Relaxed surfaces of Pd4SrAl (P4/mmm)

Miller indices refer to the conventional cell with roughly a = 4.2 Å, c = 11.8 Å. A slab's termination, or an adsorbate's site, needn't be the most stable one. Unless it was free, the lattice is the bulk crystal's, which may come from another functional.

A (001) slab (2 Al, 8 Pd and 2 Sr atoms), relaxed in r2SCAN with the first 4 atoms held:
12
Lattice="4.193 0 0 0 4.193 0 0 0 24.8996" pbc="T T F"
Sr 0 0 11.93
Pd 2.096 2.096 12.03
Pd 2.096 0 14.215
Pd 0 2.096 14.215
Sr 0 0 7.529
Pd 2.096 2.096 8.149
Pd 2.096 0 9.858
Pd 0 2.096 9.858
Al 0 0 15.736
Al 2.096 2.096 15.719
Pd 2.096 0 17.185
Pd 0 2.096 17.185

A (110) slab (8 Al, 32 Pd and 8 Sr atoms), relaxed in r2SCAN with the first 18 atoms held:
48
Lattice="5.9298 0 0 0 11.6848 0 0 0 27.2596" pbc="T T F"
Sr 0 2.065 12.147
Pd 2.965 2.165 12.147
Al 0 5.842 12.147
Al 2.965 5.842 12.147
Pd 2.965 9.52 12.147
Sr 0 9.62 12.147
Pd 1.482 0 13.63
Pd 4.447 0 13.63
Pd 1.482 4.35 13.63
Pd 4.447 4.35 13.63
Pd 1.482 7.335 13.63
Pd 4.447 7.335 13.63
Sr 2.965 2.065 15.112
Pd 0 2.165 15.112
Al 0 5.842 15.112
Al 2.965 5.842 15.112
Pd 0 9.52 15.112
Sr 2.965 9.62 15.112
Pd 1.422 7.128 7.931
Pd 4.507 7.128 7.931
Pd 0.001 0.252 8.793
Sr 2.965 9.719 8.923
Sr 2.965 2.066 8.968
Pd 0 2.948 8.951
Pd 0 9.229 9.118
Al 0 5.539 9.168
Al 2.965 5.823 9.259
Pd 1.553 4.323 10.733
Pd 4.377 4.323 10.733
Pd 1.481 7.335 10.699
Pd 4.448 7.335 10.699
Pd 1.634 11.661 10.811
Pd 4.296 11.66 10.811
Pd 1.332 0.024 16.449
Pd 4.599 0.024 16.448
Pd 1.412 7.362 16.527
Pd 4.518 7.362 16.527
Pd 1.483 4.35 16.561
Pd 4.446 4.35 16.561
Al 0 5.862 18.001
Pd 2.965 2.456 18.142
Al 2.965 6.145 18.092
Sr 0 1.966 18.336
Pd 2.965 8.736 18.309
Sr 0 9.618 18.292
Pd 2.965 11.433 18.467
Pd 1.542 4.557 19.329
Pd 4.387 4.557 19.329

A (103) slab (16 Al, 64 Pd and 16 Sr atoms), relaxed in r2SCAN with the first 36 atoms held:
96
Lattice="8.386 0 0 0 17.1687 0 0 0 26.8148" pbc="T T F"
Pd 0 6.528 11.647
Pd 4.193 6.528 11.647
Sr 0 9.619 11.895
Sr 4.193 9.619 11.895
Al 0 3.976 11.981
Al 4.193 3.976 11.981
Pd 0 12.561 11.981
Pd 4.193 12.561 11.981
Sr 0 15.502 12.067
Sr 4.193 15.502 12.067
Pd 0 1.425 12.314
Pd 4.193 1.425 12.314
Pd 2.096 4.992 13.074
Pd 6.289 4.992 13.074
Pd 2.096 8.015 13.248
Pd 6.289 8.015 13.248
Al 2.096 2.44 13.407
Al 6.289 2.44 13.407
Pd 2.096 11.025 13.407
Pd 6.289 11.025 13.407
Pd 2.096 14.034 13.567
Pd 6.289 14.034 13.567
Pd 2.096 17.057 13.741
Pd 6.289 17.057 13.741
Pd 0 3.456 14.501
Pd 4.193 3.456 14.501
Sr 0 6.547 14.748
Sr 4.193 6.547 14.748
Al 0 0.904 14.834
Al 4.193 0.904 14.834
Pd 0 9.489 14.834
Pd 4.193 9.489 14.834
Sr 0 12.43 14.92
Sr 4.193 12.43 14.92
Pd 0 15.521 15.168
Pd 4.193 15.521 15.168
Pd 2.096 3.416 8.152
Pd 6.289 3.385 8.166
Pd 2.096 6.143 8.217
Pd 6.289 6.111 8.201
Al 2.096 9.682 8.599
Sr 0.004 12.781 8.838
Sr 4.189 12.781 8.838
Sr 0.028 1.302 8.877
Sr 4.165 1.302 8.877
Pd 4.503 9.566 8.871
Pd 8.076 9.566 8.871
Pd 2.096 15.707 8.931
Al 4.21 7.132 9.135
Al 8.369 7.132 9.135
Pd 4.895 15.64 9.142
Pd 7.684 15.64 9.142
Pd 4.196 4.533 9.479
Pd 8.383 4.533 9.479
Pd 6.289 8.028 10.314
Pd 2.096 7.997 10.352
Pd 6.289 11.135 10.394
Pd 2.096 11.199 10.487
Al 2.096 5.469 10.578
Al 6.289 5.5 10.575
Pd 2.096 13.865 10.742
Pd 6.289 13.863 10.712
Pd 6.289 0.151 10.832
Pd 2.096 0.214 10.907
Pd 6.289 2.945 10.89
Pd 2.096 2.958 10.885
Pd 2.096 1.936 15.924
Pd 6.289 1.922 15.93
Pd 6.289 4.667 15.908
Pd 2.096 4.73 15.983
Pd 2.096 8.186 16.103
Pd 6.289 8.184 16.072
Al 2.096 16.549 16.239
Al 6.289 16.58 16.236
Pd 6.289 10.85 16.328
Pd 2.096 10.914 16.421
Pd 2.096 14.021 16.501
Pd 6.289 14.052 16.462
Pd 0.003 0.348 17.336
Pd 4.19 0.348 17.336
Pd 0.702 6.409 17.673
Pd 3.491 6.409 17.673
Al 0.017 14.918 17.68
Al 4.176 14.918 17.68
Sr 4.221 3.578 17.938
Sr 8.358 3.578 17.938
Pd 6.289 6.343 17.884
Pd 0.31 12.483 17.944
Pd 3.883 12.483 17.944
Sr 4.197 9.268 17.977
Sr 8.382 9.268 17.977
Al 6.289 12.367 18.216
Pd 2.096 1.495 18.648
Pd 2.096 15.938 18.614
Pd 6.289 15.906 18.598
Pd 6.289 1.465 18.663

A (100) slab (6 Al, 24 Pd and 6 Sr atoms), relaxed in r2SCAN with the first 12 atoms held:
36
Lattice="4.193 0 0 0 11.6848 0 0 0 25.8825" pbc="T T F"
Pd 0 0 11.893
Pd 2.096 2.165 11.893
Pd 0 4.35 11.893
Al 2.096 5.842 11.893
Pd 0 7.335 11.893
Pd 2.096 9.52 11.893
Pd 2.096 0 13.989
Sr 0 2.065 13.989
Pd 2.096 4.35 13.989
Al 0 5.842 13.989
Pd 2.096 7.335 13.989
Sr 0 9.62 13.989
Pd 2.096 2.784 7.464
Pd 2.096 8.901 7.464
Pd 2.096 0 7.727
Al 2.096 5.842 7.696
Pd 0 4.457 7.763
Pd 0 7.228 7.763
Sr 0 1.931 9.468
Sr 0 9.754 9.468
Al 0 5.842 9.819
Pd 2.096 4.312 9.857
Pd 2.096 7.373 9.857
Pd 2.096 0 10.301
Al 2.096 5.842 15.989
Pd 0 0 16.105
Pd 0 4.328 16.077
Pd 0 7.357 16.077
Pd 2.096 2.278 16.224
Pd 2.096 9.407 16.224
Pd 2.096 0 17.718
Pd 2.096 4.437 18.012
Pd 2.096 7.248 18.012
Al 0 5.842 18.236
Sr 0 2.118 18.465
Sr 0 9.567 18.465
